Relaxed point defects in TiO2 (C2/m)

Each is one defect in a periodic cell, named by the atoms that it adds and removes. Nearby atoms may have rearranged, and its site needn't be the most stable one. Unless it was free, the lattice is the bulk crystal's, which may come from another functional.

O in place of one Ti atom (O121Ti59, charge -1, atomic moments summing to 0.9 μB), loosely relaxed in r2SCAN:
180
Lattice="6.1167 -9.3801 -0.0031 6.1167 9.3801 -0.0031 -1.8269 0 18.6484" pbc="T T T"
O 4.172 -5.64 0.025
O 8.041 -1.903 0.003
O 4.076 -1.772 0.022
O 4.081 1.776 0.028
O 8.041 1.902 0.001
O 4.174 5.638 0.027
O 1.695 -0.1 0.078
O 0.602 0.528 0.593
O 0.131 -0.128 1.665
Ti 7.973 -5.639 1.798
Ti 7.822 -1.919 1.813
Ti 4.201 -1.809 1.847
Ti 10.274 -0.004 1.796
Ti 7.829 1.914 1.811
Ti 7.972 5.637 1.796
Ti 4.387 -5.624 1.85
Ti 4.211 1.806 1.851
Ti 4.387 5.621 1.851
O 6.165 -5.635 2.018
O 6.079 -1.951 1.97
O 6.084 1.947 1.971
O 6.163 5.625 2.022
O 4.004 -3.779 2.145
O 8.282 -0.003 2.105
O 10.171 1.852 2.143
O 4.002 3.773 2.148
O 8.287 -3.741 2.2
O 10.163 -1.859 2.154
O 8.289 3.736 2.2
O 2.23 -1.973 2.266
O 4.191 -0.002 2.297
O 2.222 1.96 2.255
O 4.061 -5.65 4.021
O 8.326 -1.871 4.049
O 10.123 -0.002 3.995
O 8.332 1.866 4.046
O 4.058 5.644 4.024
O 6.177 -7.631 4.051
O 2.237 -3.775 4.134
O 6.172 -3.776 4.123
O 4.074 -1.893 4.068
O 6.225 0.001 4.101
O 4.069 1.888 4.063
O 2.235 3.767 4.128
O 6.173 3.769 4.125
O 6.174 7.63 4.053
Ti 1.84 -1.814 4.245
Ti 1.842 1.808 4.247
O 2.354 -0.003 4.314
Ti 4.372 -3.756 4.416
Ti 7.929 -3.766 4.373
Ti 10.514 -1.873 4.381
Ti 4.422 -0.004 4.422
Ti 7.962 -0.002 4.404
Ti 10.516 1.868 4.38
Ti 4.372 3.751 4.417
Ti 7.93 3.759 4.373
O 4.39 -7.517 6.179
O 4.396 -3.789 6.205
O 7.954 -3.712 6.217
O 1.827 -1.942 6.166
O 4.5 0 6.226
O 7.956 0 6.23
O 1.827 1.938 6.165
O 7.956 3.702 6.217
O 4.394 3.783 6.205
O 4.386 7.513 6.18
Ti 1.932 -1.882 7.906
Ti 1.931 1.878 7.906
Ti 4.392 -7.507 8.008
Ti 4.386 -3.755 8.028
Ti 8.047 -3.754 7.988
Ti 4.387 -0.001 8.025
Ti 8.045 -0.002 8.011
Ti 8.047 3.748 7.987
Ti 4.386 3.752 8.028
Ti 4.392 7.504 8.008
O 3.937 -5.638 8.12
O 3.936 -1.884 8.097
O 10.054 -0.002 8.113
O 3.935 1.88 8.098
O 3.936 5.633 8.12
O 2.288 -3.759 8.39
O 8.402 -1.876 8.401
O 2.29 -0.002 8.351
O 8.403 1.871 8.402
O 2.288 3.754 8.39
O 6.196 -7.504 8.469
O 6.195 -3.752 8.495
O 6.2 -0.002 8.519
O 6.195 3.747 8.494
O 6.195 7.5 8.468
O 4.259 -7.507 10.176
O 4.256 -3.754 10.187
O 4.253 -0.002 10.195
O 4.256 3.75 10.187
O 4.259 7.503 10.175
O 8.166 -3.756 10.277
O 2.049 -1.875 10.278
O 8.171 -0.002 10.277
O 2.049 1.871 10.278
O 8.166 3.752 10.277
O 6.513 -5.631 10.542
O 0.395 -0.002 10.531
O 6.513 5.627 10.542
Ti 6.069 -7.507 10.581
Ti 6.063 -3.754 10.619
O 6.516 -1.878 10.558
Ti 6.06 -0.003 10.621
O 6.516 1.874 10.557
Ti 6.063 3.748 10.619
Ti 6.069 7.5 10.581
Ti 2.404 -3.743 10.658
Ti 8.525 -1.881 10.658
Ti 2.402 -0.002 10.654
Ti 8.526 1.878 10.658
Ti 2.404 3.739 10.659
O 6.055 -7.513 12.44
O 2.487 -3.743 12.448
O 8.608 -1.874 12.446
O 2.472 0 12.446
O 8.607 1.87 12.445
O 2.486 3.739 12.449
O 6.054 7.51 12.439
O 6.057 -3.761 12.46
O 6.069 -0.002 12.466
O 6.055 3.757 12.46
Ti 6.052 -3.745 14.24
Ti -0.067 -1.905 14.205
Ti 6.061 -0.001 14.24
Ti -0.067 1.902 14.206
Ti 6.051 3.743 14.239
Ti 2.497 -3.747 14.28
Ti 8.615 -1.889 14.276
Ti 2.508 0 14.277
Ti 8.615 1.888 14.276
Ti 2.496 3.746 14.281
O 4.258 -7.484 14.545
O 4.259 -0.001 14.548
O 4.259 7.485 14.548
O 6.39 -5.628 14.624
O 8.201 -3.761 14.556
O 4.256 -3.737 14.554
O 2.062 -1.868 14.559
O 6.397 -1.876 14.622
O 0.216 -0.002 14.647
O 8.212 -0.001 14.581
O 2.059 1.867 14.561
O 6.395 1.873 14.621
O 4.256 3.733 14.555
O 8.2 3.759 14.554
O 6.39 5.626 14.621
O 6.423 -3.752 16.514
O 2.125 -3.745 16.489
O 0.298 -1.867 16.541
O 8.247 -1.88 16.475
O 2.109 -0.001 16.463
O 6.423 -0.001 16.526
O 8.245 1.88 16.472
O 2.123 3.742 16.491
O 6.421 3.75 16.512
O 10.346 0.012 16.626
O 0.291 1.864 16.55
O 4.247 -5.621 16.656
O 4.236 -1.872 16.685
Ti -0.124 -0.004 16.673
O 4.233 1.869 16.686
O 4.248 5.62 16.655
Ti 8.512 0 16.842
Ti 2.45 -5.623 16.906
Ti 6.03 -5.623 16.851
Ti 2.434 -1.868 16.904
Ti 6.021 -1.888 16.869
Ti 2.431 1.865 16.909
Ti 6.019 1.886 16.867
Ti 2.451 5.622 16.906
Ti 6.03 5.62 16.85
O 6.238 -5.627 18.636
O 8.403 0.005 18.639
O 6.239 5.622 18.635

O in place of one Ti atom (O121Ti59, charge -3, atomic moments summing to 0.9 μB), loosely relaxed in r2SCAN:
180
Lattice="6.1167 -9.3801 -0.0031 6.1167 9.3801 -0.0031 -1.8269 0 18.6484" pbc="T T T"
O 4.156 -5.622 0.007
O 4.193 -1.876 0.027
O 1.932 0 0.016
O 10.31 0 0.004
O 4.193 1.876 0.027
O 4.156 5.624 0.007
Ti 7.954 -5.621 1.745
Ti 7.954 5.623 1.746
Ti 4.361 -5.642 1.84
Ti 8.08 -1.804 1.768
Ti 1.977 0.001 1.773
Ti 8.08 1.806 1.768
Ti 4.361 5.645 1.841
Ti 4.455 -1.906 1.862
Ti 4.454 1.908 1.862
O 6.156 -5.648 1.966
O 6.197 -1.924 1.975
O 0.046 0.001 1.98
O 6.197 1.925 1.974
O 6.156 5.649 1.965
O 3.985 -3.747 2.141
O 3.974 0.001 2.111
O 3.984 3.749 2.14
O 8.239 -3.773 2.17
O 10.027 -1.964 2.209
O 2.152 -1.884 2.193
O 2.152 1.885 2.193
O 10.027 1.966 2.209
O 8.239 3.775 2.169
O 8.102 0.001 2.297
O 11.413 0.002 2.932
O 3.996 -5.634 4.023
O 4.017 -1.882 4.014
O 4.018 1.884 4.014
O 3.997 5.636 4.022
O 6.178 -7.388 4.143
O 2.223 -3.758 4.095
O 6.136 -3.792 4.098
O 8.24 -1.884 4.083
O 2.16 0.001 4.062
O 6.058 0.001 4.088
O 8.238 1.886 4.082
O 2.224 3.76 4.095
O 6.136 3.794 4.098
O 6.178 7.391 4.142
Ti 10.485 -1.763 4.19
Ti 10.485 1.765 4.189
Ti 7.907 -3.737 4.339
Ti 7.907 3.738 4.34
Ti 4.348 -3.792 4.403
Ti 1.819 -1.902 4.352
Ti 4.318 0.001 4.424
Ti 7.851 0 4.394
Ti 1.82 1.903 4.352
Ti 4.348 3.795 4.403
O 9.847 0.001 4.537
O 4.376 -7.376 6.104
O 4.377 7.378 6.104
O 7.907 -3.773 6.195
O 4.35 -3.743 6.195
O 1.848 -1.855 6.201
O 4.331 0.001 6.214
O 7.688 0.001 6.244
O 1.848 1.857 6.201
O 4.351 3.745 6.195
O 7.907 3.774 6.196
Ti 4.343 -7.492 7.856
Ti 4.343 7.496 7.856
Ti 4.342 -3.75 8.018
Ti 8.012 -3.753 7.965
Ti 1.886 -1.872 7.976
Ti 4.34 0.002 8.039
Ti 7.999 0.001 7.975
O 10.003 0.001 7.966
Ti 1.886 1.874 7.976
Ti 4.343 3.754 8.018
Ti 8.012 3.754 7.966
O 3.888 -5.611 8.112
O 3.901 -1.874 8.125
O 3.901 1.876 8.125
O 3.888 5.614 8.112
O 8.373 -1.879 8.339
O 8.373 1.88 8.34
O 6.151 -7.505 8.44
O 2.243 -3.745 8.38
O 2.246 0.001 8.388
O 2.244 3.746 8.38
O 6.151 7.507 8.44
O 6.153 -3.751 8.473
O 6.139 0.001 8.519
O 6.153 3.752 8.473
O 4.21 -7.516 10.161
O 4.213 -3.746 10.178
O 4.205 0.001 10.195
O 4.213 3.748 10.178
O 4.21 7.518 10.161
O 8.126 -3.753 10.255
O 2.005 -1.873 10.253
O 8.136 0.001 10.257
O 2.004 1.875 10.253
O 8.126 3.755 10.255
O 6.466 -5.628 10.519
O 6.478 -1.876 10.533
O 0.344 0.001 10.516
O 6.478 1.877 10.533
O 6.466 5.63 10.519
Ti 5.999 -7.505 10.559
Ti 6.025 -3.746 10.594
Ti 6.023 0 10.603
Ti 6.025 3.745 10.594
Ti 5.999 7.504 10.559
Ti 2.357 -3.746 10.658
Ti 8.5 -1.877 10.658
Ti 2.349 0.001 10.666
Ti 8.5 1.879 10.658
Ti 2.357 3.748 10.658
O 6.041 -7.507 12.421
O 6.043 -3.762 12.437
O 2.459 -3.747 12.434
O 8.592 -1.901 12.43
O 2.45 0.001 12.44
O 6.03 0 12.44
O 8.592 1.903 12.43
O 2.459 3.748 12.434
O 6.043 3.763 12.437
O 6.041 7.509 12.421
Ti 6.065 -3.752 14.215
Ti -0.052 -1.871 14.195
Ti 6.068 0.001 14.219
Ti -0.052 1.872 14.195
Ti 6.065 3.753 14.216
Ti 2.503 -3.752 14.283
Ti 8.619 -1.86 14.291
Ti 2.505 0.001 14.29
Ti 8.619 1.863 14.291
Ti 2.503 3.754 14.283
O 8.168 0.001 14.429
O 4.268 -7.517 14.526
O 4.265 -3.76 14.523
O 8.195 -3.754 14.515
O 2.082 -1.876 14.517
O 4.264 0 14.528
O 2.082 1.877 14.517
O 4.265 3.76 14.523
O 8.195 3.756 14.516
O 4.268 7.518 14.526
O 6.387 -5.635 14.609
O 6.382 -1.881 14.602
O 0.285 0.001 14.618
O 6.382 1.882 14.602
O 6.387 5.636 14.609
O 2.16 -3.748 16.444
O 8.258 -1.899 16.431
O 8.258 1.901 16.431
O 2.16 3.75 16.444
O 6.441 -3.758 16.497
O 0.353 -1.876 16.514
O 2.187 0.001 16.457
O 6.433 0.001 16.482
O 0.353 1.877 16.514
O 6.441 3.76 16.497
O 4.265 -5.634 16.64
O 4.273 -1.889 16.638
O 10.436 0.001 16.649
O 4.273 1.89 16.639
O 4.265 5.636 16.641
Ti 6.043 -5.637 16.801
Ti 6.058 -1.871 16.815
Ti -0.079 0 16.805
Ti 6.058 1.872 16.815
Ti 6.043 5.638 16.802
Ti 2.453 -5.635 16.891
Ti 2.47 -1.877 16.91
Ti 2.47 1.878 16.91
Ti 2.453 5.637 16.892
Ti 8.57 0 17.019
O 6.253 -5.634 18.606
O 6.254 -1.845 18.617
O 6.255 1.847 18.617
O 6.253 5.636 18.606

Ti in place of one O atom (O119Ti61, charge +4), relaxed in r2SCAN:
180
Lattice="6.1167 -9.3801 -0.0031 6.1167 9.3801 -0.0031 -1.8269 0 18.6484" pbc="T T T"
O 4.158 -5.626 0.028
O 4.155 -1.871 0.021
O 10.268 0 0.025
O 4.154 1.871 0.021
O 4.158 5.626 0.028
Ti 7.957 -5.63 1.739
Ti 7.954 -1.878 1.743
Ti 1.844 0 1.739
Ti 7.954 1.878 1.743
Ti 7.957 5.63 1.739
Ti 4.385 -5.618 1.833
Ti 4.382 -1.874 1.832
Ti 10.505 0.001 1.83
Ti 4.382 1.875 1.832
Ti 4.385 5.619 1.832
O 6.159 -5.623 1.991
O 6.156 -1.88 1.99
O 0.044 0 1.986
O 6.156 1.88 1.99
O 6.159 5.622 1.991
O 3.975 0 2.144
O 3.974 -3.751 2.151
O 8.265 -3.754 2.189
O 2.141 -1.875 2.182
O 10.099 -1.879 2.155
O 8.251 0 2.182
O 2.141 1.875 2.182
O 10.099 1.88 2.155
O 3.975 3.751 2.152
O 8.265 3.754 2.188
O 4.02 -5.631 4.044
O 4.015 -1.871 4.013
O 10.132 0 3.985
O 4.015 1.872 4.013
O 4.02 5.631 4.044
O 6.135 -7.497 4.089
O 6.138 -3.754 4.099
O 2.206 -3.75 4.099
O 8.313 -1.875 4.086
O 2.205 0 4.093
O 6.134 0 4.109
O 8.313 1.875 4.086
O 2.206 3.75 4.099
O 6.138 3.755 4.099
O 6.135 7.498 4.089
Ti 7.899 -3.754 4.324
Ti 1.785 -1.876 4.327
Ti 10.463 -1.869 4.342
Ti 7.897 0 4.314
Ti 1.785 1.876 4.327
Ti 10.463 1.869 4.342
Ti 7.9 3.753 4.324
Ti 4.345 -3.745 4.392
Ti 4.339 0 4.39
Ti 4.345 3.746 4.392
O 7.934 -3.757 6.195
O 4.363 -3.701 6.194
O 1.796 -1.862 6.189
O 10.456 -1.726 6.169
O 4.36 0 6.203
O 7.937 0 6.195
O 10.455 1.726 6.169
O 1.797 1.862 6.188
O 4.363 3.702 6.194
O 7.934 3.757 6.195
Ti 4.371 -7.319 7.905
Ti 8 -3.763 7.945
Ti 1.854 -1.877 7.943
Ti 7.918 0 7.936
Ti 1.854 1.877 7.943
Ti 7.999 3.763 7.945
Ti 4.371 7.319 7.904
Ti 4.368 -3.666 7.989
Ti 4.317 0 7.988
Ti 4.368 3.666 7.989
O 3.937 -5.559 8.101
O 3.877 -1.846 8.145
O 3.877 1.846 8.145
O 3.937 5.559 8.102
O 8.492 -1.829 8.312
O 8.492 1.829 8.312
O 2.253 -3.745 8.379
O 2.225 0 8.421
O 2.253 3.745 8.379
O 6.149 -7.472 8.485
O 6.182 -3.666 8.481
O 6.156 0 8.529
O 6.182 3.667 8.481
O 6.149 7.471 8.485
Ti 10.455 0 10.028
O 4.249 -7.501 10.203
O 4.237 -3.696 10.179
O 4.237 3.696 10.179
O 4.249 7.5 10.204
O 8.173 -3.746 10.254
O 1.96 -1.877 10.329
O 4.17 0 10.259
O 8.521 0 10.28
O 1.96 1.877 10.329
O 8.173 3.746 10.254
O 6.481 -5.53 10.515
O 6.544 -1.803 10.514
O 0.066 0 10.485
O 6.544 1.803 10.514
O 6.481 5.53 10.516
Ti 6.021 -3.683 10.628
Ti 6.021 3.683 10.628
Ti 6.161 -7.306 10.68
Ti 2.436 -3.782 10.681
Ti 2.357 0 10.678
Ti 5.936 0 10.666
Ti 2.436 3.782 10.681
Ti 6.161 7.305 10.68
Ti 8.441 -1.968 10.753
Ti 8.441 1.969 10.753
O 6.07 -7.456 12.449
O 2.475 -3.786 12.431
O 6.056 -3.688 12.429
O 2.364 0 12.423
O 6.056 3.688 12.429
O 2.474 3.786 12.431
O 6.07 7.456 12.449
O 8.58 -1.915 12.481
O 6.084 0 12.451
O 8.58 1.915 12.481
Ti 6.062 -3.742 14.239
Ti 6.063 3.742 14.239
Ti 2.506 -3.756 14.309
Ti -0.048 -1.886 14.276
Ti 2.487 0.001 14.307
Ti 6.058 0 14.264
Ti -0.048 1.886 14.276
Ti 2.507 3.757 14.31
Ti 8.623 -1.877 14.366
Ti 8.623 1.878 14.365
O 4.274 -7.505 14.539
O 4.268 -3.754 14.527
O 8.196 -3.752 14.549
O 2.084 -1.881 14.526
O 4.254 0 14.49
O 8.205 0 14.541
O 2.084 1.882 14.526
O 4.268 3.754 14.528
O 8.196 3.752 14.548
O 4.274 7.504 14.539
O 6.384 -5.617 14.612
O 6.383 -1.873 14.629
O 0.267 0 14.6
O 6.383 1.873 14.63
O 6.384 5.616 14.611
O 2.146 -3.748 16.447
O 2.14 0 16.431
O 2.146 3.749 16.447
O 6.428 -3.75 16.496
O 0.307 -1.877 16.471
O 8.267 -1.877 16.454
O 6.428 0 16.484
O 0.306 1.877 16.471
O 8.267 1.877 16.454
O 6.429 3.75 16.497
O 4.24 -5.625 16.644
O 4.241 -1.869 16.641
O 10.357 0 16.644
O 4.241 1.87 16.641
O 4.24 5.626 16.644
Ti 6.013 -5.62 16.806
Ti 6.012 -1.878 16.811
Ti -0.103 0 16.809
Ti 6.012 1.877 16.811
Ti 6.013 5.62 16.806
Ti 2.443 -5.617 16.904
Ti 2.443 -1.875 16.898
Ti 8.559 0 16.906
Ti 2.443 1.875 16.898
Ti 2.443 5.618 16.904
O 6.244 -5.633 18.609
O 6.245 -1.873 18.615
O 0.128 0 18.608
O 6.246 1.874 18.615
O 6.244 5.633 18.609

Ti in place of one O atom (O119Ti61, charge +6), loosely relaxed in r2SCAN:
180
Lattice="6.1167 -9.3801 -0.0031 6.1167 9.3801 -0.0031 -1.8269 0 18.6484" pbc="T T T"
O 4.183 -5.618 0.013
O 2.049 -0.019 0.009
O 10.236 0.021 -0.002
O 4.262 1.866 0.001
O 4.177 5.641 0.015
O 8.123 5.669 0.009
Ti 7.959 -5.65 1.739
Ti 7.944 -1.963 1.694
Ti 4.417 -1.899 1.726
Ti 7.925 1.962 1.721
Ti 4.39 -5.665 1.776
Ti 1.847 0.001 1.765
Ti 10.506 -0.003 1.753
Ti 4.393 1.944 1.762
Ti 4.388 5.654 1.794
Ti 7.958 5.662 1.77
O 0.05 -0.01 1.935
O 6.161 -5.723 1.999
O 6.171 5.722 1.994
O 6.172 -1.859 2.084
O 10.038 -1.844 2.129
O 6.158 1.854 2.134
O 4.011 3.775 2.144
O 4.064 -3.751 2.233
O 8.263 -3.773 2.173
O 2.299 -1.857 2.245
O 8.13 0 2.186
O 2.247 1.857 2.194
O 10.03 1.854 2.169
O 8.286 3.781 2.205
O 4.119 -0.009 2.264
O 6.16 -3.79 4.043
Ti 7.903 -0.024 4.026
O 3.984 5.662 4.015
O 6.124 -7.583 4.1
O 3.99 -5.665 4.11
O 2.242 -3.727 4.113
O 2.26 0.012 4.087
O 10 -0.012 4.055
O 4.091 1.926 4.108
O 2.215 3.741 4.112
O 6.152 3.842 4.096
O 6.146 7.578 4.099
O 8.318 -1.868 4.168
Ti 4.345 0.152 4.211
O 8.238 1.831 4.198
Ti 4.379 -3.858 4.309
Ti 7.925 -3.78 4.368
Ti 1.776 -1.864 4.389
O 4.135 -1.873 4.398
Ti 10.462 -1.87 4.415
Ti 10.449 1.83 4.411
Ti 1.759 1.878 4.384
Ti 4.371 3.832 4.425
Ti 7.898 3.776 4.379
O 6.163 -0.292 4.732
O 4.337 -7.529 6.186
O 7.828 -3.684 6.203
O 4.638 -3.538 6.196
O 1.794 -1.883 6.222
Ti 5.064 -1.64 6.175
O 4.062 -0.09 6.153
O 1.793 1.883 6.211
O 4.36 3.837 6.199
O 7.923 3.813 6.206
O 4.347 7.491 6.189
O 6.197 -0.248 7.715
O 4.118 -1.845 7.871
Ti 4.341 -7.529 8.002
O 3.929 -5.636 8.039
Ti 8.003 -3.766 7.981
Ti 1.84 -1.862 7.993
O 9.884 -0.003 7.968
Ti 1.851 1.905 7.984
O 3.968 1.931 8.046
Ti 4.375 3.839 8.024
Ti 7.984 3.784 7.972
Ti 4.334 7.507 8.012
Ti 4.372 -3.851 8.137
O 3.897 5.662 8.119
Ti 4.336 0.184 8.151
O 2.32 -3.707 8.349
Ti 7.989 -0.002 8.297
O 8.311 1.88 8.295
O 6.148 -7.55 8.437
O 8.357 -1.882 8.359
O 2.337 0.004 8.367
O 2.264 3.756 8.35
O 6.16 7.546 8.44
O 6.184 -3.762 8.494
O 6.176 3.812 8.468
O 4.199 -7.547 10.11
O 4.241 -3.711 10.12
O 4.327 0.009 10.079
O 4.228 3.754 10.148
O 4.221 7.577 10.138
O 2.05 -1.858 10.21
O 8.062 0.009 10.186
O 2.026 1.874 10.217
O 8.156 3.773 10.236
O 8.143 -3.759 10.277
O 6.482 -5.635 10.52
O 6.502 -1.845 10.534
O 0.413 0.005 10.534
O 6.488 1.85 10.479
O 6.499 5.648 10.522
Ti 6.017 -7.497 10.626
Ti 6.02 3.762 10.629
Ti 6.025 7.517 10.639
Ti 6.058 -3.751 10.652
Ti 2.364 -3.718 10.679
Ti 8.514 -1.946 10.696
Ti 2.366 0.009 10.661
Ti 8.498 1.964 10.692
Ti 2.383 3.728 10.681
Ti 6.049 -0.005 10.844
O 6.029 -7.512 12.434
O 2.492 -3.729 12.43
O 6.058 -3.745 12.447
O 8.597 -1.846 12.444
O 2.541 0.003 12.416
O 8.583 1.872 12.438
O 2.474 3.727 12.437
O 6.074 3.739 12.435
O 6.051 7.517 12.443
O 6.05 0.024 12.57
Ti 6.064 -3.763 14.248
Ti -0.058 -1.874 14.244
Ti -0.059 1.875 14.234
Ti 6.064 3.771 14.233
Ti 2.516 -3.754 14.28
Ti 8.63 -1.87 14.303
Ti 2.49 0.009 14.266
Ti 8.63 1.877 14.3
Ti 2.516 3.761 14.284
Ti 6.033 0.01 14.4
O 4.273 -7.509 14.548
O 4.277 -3.761 14.534
O 4.279 3.771 14.527
O 6.404 -5.633 14.625
O 8.224 -3.747 14.555
O 2.114 -1.871 14.571
O 6.401 -1.878 14.645
O 0.307 0.002 14.622
O 4.25 0.01 14.577
O 8.24 0.006 14.607
O 2.103 1.879 14.561
O 8.226 3.755 14.562
O 6.413 5.636 14.62
O 4.275 7.51 14.552
O 6.402 1.893 14.652
O 6.455 -3.764 16.498
O 2.168 -3.747 16.46
O 0.343 -1.869 16.507
O 8.277 -1.874 16.465
O 2.165 0.005 16.471
O 6.42 0.009 16.495
O 0.344 1.87 16.517
O 8.276 1.885 16.467
O 2.167 3.755 16.46
O 6.457 3.773 16.516
O 4.282 -5.629 16.65
O 4.287 -1.888 16.594
O 4.282 1.902 16.606
O 10.408 0.004 16.702
O 4.29 5.634 16.671
Ti 2.492 -5.617 16.849
Ti 6.064 -5.64 16.803
Ti 2.502 -1.869 16.8
Ti 6.064 -1.901 16.774
Ti -0.036 0.001 16.832
Ti 8.614 0.006 16.842
Ti 2.493 1.88 16.829
Ti 6.055 1.914 16.789
Ti 6.069 5.644 16.828
Ti 2.495 5.627 16.867
O 6.272 -5.649 18.63
O 2.439 -1.879 18.631
O 6.215 -1.897 18.599
O 6.194 1.918 18.625

Ti in place of one O atom (O119Ti61, charge +5, atomic moments summing to 0.7 μB), loosely relaxed in r2SCAN:
180
Lattice="6.1167 -9.3801 -0.0031 6.1167 9.3801 -0.0031 -1.8269 0 18.6484" pbc="T T T"
O 4.151 -5.626 0.01
O 4.144 -1.875 0.014
O 10.253 0 0.002
O 4.143 1.875 0.014
O 4.151 5.626 0.01
Ti 4.354 -5.607 1.808
Ti 7.924 -5.635 1.761
Ti 4.351 -1.872 1.817
Ti 7.92 -1.878 1.763
Ti 1.806 0 1.773
Ti 10.467 0.001 1.796
Ti 4.351 1.872 1.817
Ti 7.92 1.878 1.763
Ti 4.354 5.608 1.808
Ti 7.924 5.636 1.761
O 6.129 -5.616 1.993
O 6.128 -1.876 2
O 0.008 0 1.983
O 6.128 1.875 2
O 6.129 5.615 1.992
O 8.253 -3.757 2.197
O 3.962 -3.746 2.16
O 2.128 -1.872 2.196
O 10.091 -1.882 2.156
O 3.961 0 2.169
O 8.245 0 2.19
O 2.128 1.873 2.196
O 10.09 1.883 2.156
O 3.962 3.746 2.16
O 8.253 3.757 2.197
O 4.011 -5.622 4.038
O 3.996 -1.871 4.026
O 10.127 0 3.995
O 3.996 1.871 4.025
O 4.011 5.622 4.038
O 6.148 -7.496 4.06
O 6.141 -3.751 4.111
O 2.196 -3.746 4.11
O 8.306 -1.877 4.085
O 2.188 0 4.127
O 6.143 0 4.135
O 8.306 1.877 4.085
O 2.197 3.746 4.11
O 6.141 3.752 4.111
O 6.148 7.497 4.06
Ti 7.906 -3.754 4.328
Ti 10.476 -1.877 4.277
Ti 7.911 0 4.34
Ti 10.476 1.878 4.278
Ti 7.906 3.753 4.328
Ti 4.349 -3.742 4.377
Ti 1.787 -1.877 4.356
Ti 4.347 0 4.369
Ti 1.787 1.877 4.356
Ti 4.349 3.743 4.377
O 4.364 -7.563 6.128
O 4.364 7.563 6.128
O 7.952 -3.777 6.207
O 4.356 -3.673 6.191
O 1.698 -1.883 6.235
O 4.317 0.001 6.191
O 7.97 0 6.219
O 1.698 1.883 6.235
O 4.356 3.674 6.191
O 7.952 3.777 6.207
Ti 4.346 -7.217 7.838
Ti 4.346 7.218 7.838
Ti 7.985 -3.786 7.951
Ti 4.376 -3.604 7.977
Ti 1.793 -1.846 7.981
Ti 4.275 0 7.968
Ti 7.87 0 7.965
Ti 1.793 1.846 7.981
Ti 4.376 3.605 7.976
Ti 7.985 3.787 7.951
O 3.981 -5.492 8.115
O 3.799 -1.83 8.129
O 3.799 1.831 8.129
O 3.981 5.493 8.116
O 8.571 -1.826 8.242
O 8.571 1.826 8.242
O 2.187 -3.733 8.391
O 2.205 0 8.429
O 2.187 3.733 8.391
O 6.015 -7.868 8.516
O 6.19 -3.584 8.454
O 6.12 0 8.484
O 6.19 3.584 8.454
O 6.015 7.868 8.517
Ti 10.88 -0.001 9.665
O 8.708 0 10.024
O 4.324 -7.581 10.216
O 8.207 -3.694 10.24
O 4.258 -3.644 10.167
O 4.127 0 10.22
O 4.258 3.645 10.168
O 8.207 3.694 10.24
O 4.324 7.58 10.218
O 1.93 -1.899 10.319
O 1.93 1.9 10.319
O 6.471 -5.494 10.473
O 6.606 -1.734 10.487
O 6.607 1.733 10.487
O 6.471 5.494 10.473
Ti 6.059 -3.624 10.637
Ti 6.059 3.624 10.637
Ti 2.458 -3.816 10.659
Ti 8.531 -1.874 10.714
O 0.203 0 10.693
Ti 2.315 0 10.716
Ti 5.866 0 10.692
Ti 8.531 1.874 10.714
Ti 2.458 3.816 10.66
Ti 6.164 -7.256 10.8
Ti 6.164 7.256 10.8
O 2.468 -3.792 12.41
O 6.074 -3.653 12.422
O 8.609 -1.808 12.443
O 8.61 1.808 12.443
O 6.074 3.652 12.422
O 2.468 3.792 12.41
O 6.1 -7.362 12.534
O 2.415 0 12.453
O 5.998 0 12.468
O 6.1 7.362 12.535
Ti 6.056 -3.737 14.248
Ti 6.056 3.736 14.248
Ti 2.498 -3.756 14.291
Ti 8.609 -1.871 14.334
Ti 2.484 0 14.336
Ti 6.039 0 14.285
Ti 8.609 1.872 14.333
Ti 2.498 3.757 14.291
Ti -0.063 -1.892 14.372
Ti -0.064 1.891 14.372
O 4.262 -3.757 14.509
O 8.2 -3.744 14.52
O 8.2 3.744 14.519
O 4.263 3.756 14.509
O 4.257 -7.508 14.553
O 6.389 -5.603 14.631
O 2.094 -1.885 14.554
O 6.385 -1.872 14.624
O 0.272 0 14.61
O 4.248 0 14.552
O 8.193 0 14.552
O 2.094 1.885 14.554
O 6.385 1.872 14.624
O 6.39 5.603 14.631
O 4.257 7.508 14.552
O 2.146 -3.757 16.448
O 8.271 -1.875 16.441
O 8.271 1.876 16.441
O 2.147 3.758 16.448
O 6.435 -3.74 16.491
O 0.3 -1.884 16.483
O 2.132 0 16.454
O 6.425 0 16.493
O 0.299 1.884 16.483
O 6.435 3.74 16.491
O 4.257 -5.617 16.643
O 4.257 5.617 16.643
O 4.252 -1.88 16.652
O 10.377 0 16.656
O 4.252 1.88 16.652
Ti 6.029 -5.598 16.832
Ti 6.027 -1.873 16.832
Ti 6.026 1.872 16.832
Ti 6.029 5.598 16.832
Ti 2.461 -5.624 16.884
Ti 2.46 -1.885 16.888
Ti -0.083 0 16.851
Ti 8.577 0 16.877
Ti 2.46 1.885 16.888
Ti 2.461 5.624 16.884
O 6.239 -5.627 18.632
O 6.239 -1.877 18.635
O 0.126 0 18.642
O 6.239 1.878 18.635
O 6.239 5.627 18.632
